Relaxed structures: Fd-3m C(100) on Pca21 ZrO2(110)

6 cells of C(100) on 1 of ZrO2(110), with [011] along [001]; the film is strained by +1.0% and −3.2% in the plane and +0.3% along its normal. The learned potential PET-MAD placed the film on the substrate, for up to three pairs of terminations. DFT then relaxed up to 6 Å on each side of the interface, with the rest of the substrate held and the rest of the film rigid, and the same atoms of each slab alone.

The interface (C96H12O40Zr20), relaxed in r2SCAN+rVV10:
168
Lattice="5.0854 0 0 0 7.3101 0 0 0 46.08" pbc="T T F"
O 3.441 0.464 6.81
O 1.215 3.359 6.777
O 3.852 3.262 6.984
Zr 0.037 4.946 7.226
Zr 5.019 1.582 7.258
O 0.856 6.869 7.319
O 3.312 5.369 8.139
Zr 2.553 3.383 8.562
Zr 2.57 7.21 8.575
O 1.28 1.692 8.887
O 3.845 1.618 9.007
O 0.772 4.556 8.999
O 3.262 3.972 10.428
O 1.264 6.861 10.38
O 3.811 6.755 10.543
Zr 0.03 1.262 10.694
Zr 5.068 5.088 10.838
O 0.712 3.098 11.294
O 3.252 1.59 11.745
Zr 2.551 6.93 12.257
Zr 2.551 3.395 12.383
O 1.272 5.247 12.509
O 0.709 0.697 12.604
O 3.814 5.114 12.637
O 3.252 0.184 14.087
O 1.272 3.077 14.054
O 3.814 2.944 14.182
Zr 0.008 4.796 14.308
Zr 0.008 1.261 14.433
O 0.709 6.601 14.945
O 3.252 5.098 15.397
Zr 2.551 3.129 15.91
Zr 2.551 6.904 16.035
O 1.272 1.446 16.161
O 3.814 1.312 16.289
O 0.709 4.205 16.256
O 3.252 3.693 17.739
O 1.272 6.585 17.706
O 3.814 6.452 17.834
Zr 0.008 0.994 17.96
Zr 0.008 4.769 18.085
O 0.709 2.799 18.598
O 3.209 1.286 19.013
Zr 2.545 6.65 19.572
Zr 2.555 3.098 19.678
O 1.293 4.938 19.803
O 0.665 0.393 19.904
O 3.848 4.84 19.934
O 3.141 0.006 21.436
O 3.87 2.595 21.392
O 1.276 2.739 21.361
Zr 5.085 4.461 21.584
Zr 0.008 0.898 21.747
O 0.601 6.263 22.153
O 3.143 4.761 22.474
Zr 2.636 2.855 23.126
Zr 2.541 6.485 23.357
O 1.236 1.105 23.651
O 3.777 1.056 23.675
O 0.802 3.683 23.702
C 4.204 1.15 25.03
C 0.744 1.166 25.015
C 1.323 3.628 24.988
C 3.517 3.585 24.971
C 4.142 6.035 24.95
C 0.831 6.052 24.962
C 1.143 2.388 25.821
C 3.746 2.381 25.824
C 1.17 4.846 25.825
C 3.768 4.814 25.793
C 3.842 7.238 25.843
C 1.105 7.252 25.842
C 2.446 2.337 26.709
C 2.462 4.866 26.705
C 2.467 7.26 26.666
C 4.991 2.42 26.77
C 5.003 4.776 26.753
C 5.01 7.253 26.824
C 2.454 1.15 27.612
C 2.456 3.604 27.592
C 2.465 6.052 27.609
C 4.999 1.175 27.66
C 5 3.602 27.659
C 5.003 6.018 27.652
C 1.187 1.165 28.525
C 3.725 1.167 28.524
C 1.192 3.601 28.519
C 3.721 3.601 28.518
C 1.192 6.035 28.52
C 3.729 6.037 28.521
C 1.187 2.382 29.416
C 3.729 2.382 29.416
C 1.187 4.819 29.416
C 3.729 4.819 29.416
C 1.187 7.256 29.416
C 3.729 7.256 29.416
C 2.458 2.382 30.306
C 5.001 2.382 30.306
C 2.458 4.819 30.306
C 5.001 4.819 30.306
C 2.458 7.256 30.306
C 5.001 7.256 30.306
C 2.458 1.164 31.2
C 5.001 1.164 31.2
C 2.458 3.601 31.2
C 5.001 3.601 31.2
C 2.458 6.037 31.2
C 5.001 6.037 31.2
C 1.187 1.164 32.091
C 3.729 1.164 32.091
C 1.187 3.601 32.091
C 3.729 3.601 32.091
C 1.187 6.037 32.091
C 3.729 6.037 32.091
C 1.187 2.382 32.985
C 3.729 2.382 32.985
C 1.187 4.819 32.985
C 3.729 4.819 32.985
C 1.187 7.256 32.985
C 3.729 7.256 32.985
C 2.458 2.382 33.875
C 5.001 2.382 33.875
C 2.458 4.819 33.875
C 5.001 4.819 33.875
C 2.458 7.256 33.875
C 5.001 7.256 33.875
C 2.458 1.164 34.766
C 5.001 1.164 34.766
C 2.458 3.601 34.766
C 5.001 3.601 34.766
C 2.458 6.037 34.766
C 5.001 6.037 34.766
C 1.187 1.164 35.653
C 3.73 1.164 35.653
C 1.187 3.601 35.653
C 3.73 3.601 35.653
C 1.187 6.037 35.653
C 3.73 6.037 35.653
C 1.185 2.383 36.542
C 3.728 2.383 36.542
C 1.185 4.819 36.542
C 3.728 4.819 36.542
C 1.185 7.256 36.542
C 3.728 7.256 36.542
C 2.453 2.383 37.44
C 4.996 2.383 37.44
C 2.453 4.819 37.44
C 4.996 4.819 37.44
C 2.453 7.256 37.44
C 4.996 7.256 37.44
C 0.066 1.164 38.285
C 2.609 1.164 38.285
C 0.066 3.601 38.285
C 2.609 3.601 38.285
C 0.066 6.038 38.285
C 2.609 6.038 38.285
H 1.064 1.16 38.565
H 3.607 1.16 38.565
H 1.064 3.597 38.565
H 3.607 3.597 38.565
H 1.064 6.033 38.565
H 3.607 6.033 38.565
H 2.182 1.167 39.287
H 4.724 1.167 39.287
H 2.182 3.603 39.287
H 4.724 3.603 39.287
H 2.182 6.04 39.287
H 4.724 6.04 39.287

The strained slab of Fd-3m C(100) alone (C96H12), relaxed in r2SCAN+rVV10:
108
Lattice="5.0854 0 0 0 7.3101 0 0 0 28" pbc="T T F"
C 0.573 1.156 6.893
C 4.278 1.155 6.896
C 0.574 3.594 6.894
C 4.279 3.594 6.896
C 0.573 6.028 6.893
C 4.278 6.03 6.894
C 1.059 2.374 7.583
C 3.794 2.375 7.585
C 1.058 4.811 7.585
C 3.793 4.811 7.587
C 1.059 7.247 7.582
C 3.794 7.247 7.586
C 2.426 2.377 8.384
C 2.423 4.814 8.386
C 2.426 7.249 8.384
C 4.97 2.375 8.654
C 4.969 4.812 8.657
C 4.971 7.247 8.655
C 2.427 1.158 9.335
C 2.427 3.595 9.335
C 2.43 6.032 9.336
C 4.969 1.157 9.493
C 4.97 3.593 9.493
C 4.97 6.03 9.495
C 1.168 1.158 10.307
C 3.684 1.158 10.308
C 1.17 3.595 10.306
C 3.683 3.592 10.307
C 1.172 6.032 10.307
C 3.685 6.034 10.31
C 1.155 2.376 11.202
C 3.697 2.376 11.202
C 1.155 4.813 11.202
C 3.697 4.813 11.202
C 1.155 7.25 11.202
C 3.697 7.25 11.202
C 2.426 2.376 12.093
C 4.969 2.376 12.093
C 2.426 4.813 12.093
C 4.969 4.813 12.093
C 2.426 7.25 12.093
C 4.969 7.25 12.093
C 2.426 1.158 12.987
C 4.969 1.158 12.987
C 2.426 3.595 12.987
C 4.969 3.595 12.987
C 2.426 6.031 12.987
C 4.969 6.031 12.987
C 1.155 1.158 13.877
C 3.697 1.158 13.877
C 1.155 3.595 13.877
C 3.697 3.595 13.877
C 1.155 6.031 13.877
C 3.697 6.031 13.877
C 1.155 2.376 14.771
C 3.697 2.376 14.771
C 1.155 4.813 14.771
C 3.697 4.813 14.771
C 1.155 7.25 14.771
C 3.697 7.25 14.771
C 2.426 2.376 15.662
C 4.969 2.376 15.662
C 2.426 4.813 15.662
C 4.969 4.813 15.662
C 2.426 7.25 15.662
C 4.969 7.25 15.662
C 2.426 1.158 16.552
C 4.969 1.158 16.552
C 2.426 3.595 16.552
C 4.969 3.595 16.552
C 2.426 6.031 16.552
C 4.969 6.031 16.552
C 1.155 1.158 17.44
C 3.698 1.158 17.44
C 1.155 3.595 17.44
C 3.698 3.595 17.44
C 1.155 6.031 17.44
C 3.698 6.031 17.44
C 1.153 2.377 18.328
C 3.696 2.377 18.328
C 1.153 4.813 18.328
C 3.696 4.813 18.328
C 1.153 7.25 18.328
C 3.696 7.25 18.328
C 2.421 2.377 19.226
C 4.964 2.377 19.226
C 2.421 4.813 19.226
C 4.964 4.813 19.226
C 2.421 7.25 19.226
C 4.964 7.25 19.226
C 0.034 1.158 20.071
C 2.577 1.158 20.071
C 0.034 3.595 20.071
C 2.577 3.595 20.071
C 0.034 6.032 20.071
C 2.577 6.032 20.071
H 1.032 1.154 20.351
H 3.575 1.154 20.351
H 1.032 3.591 20.351
H 3.575 3.591 20.351
H 1.032 6.027 20.351
H 3.575 6.027 20.351
H 2.15 1.161 21.073
H 4.692 1.161 21.073
H 2.15 3.597 21.073
H 4.692 3.597 21.073
H 2.15 6.034 21.073
H 4.692 6.034 21.073
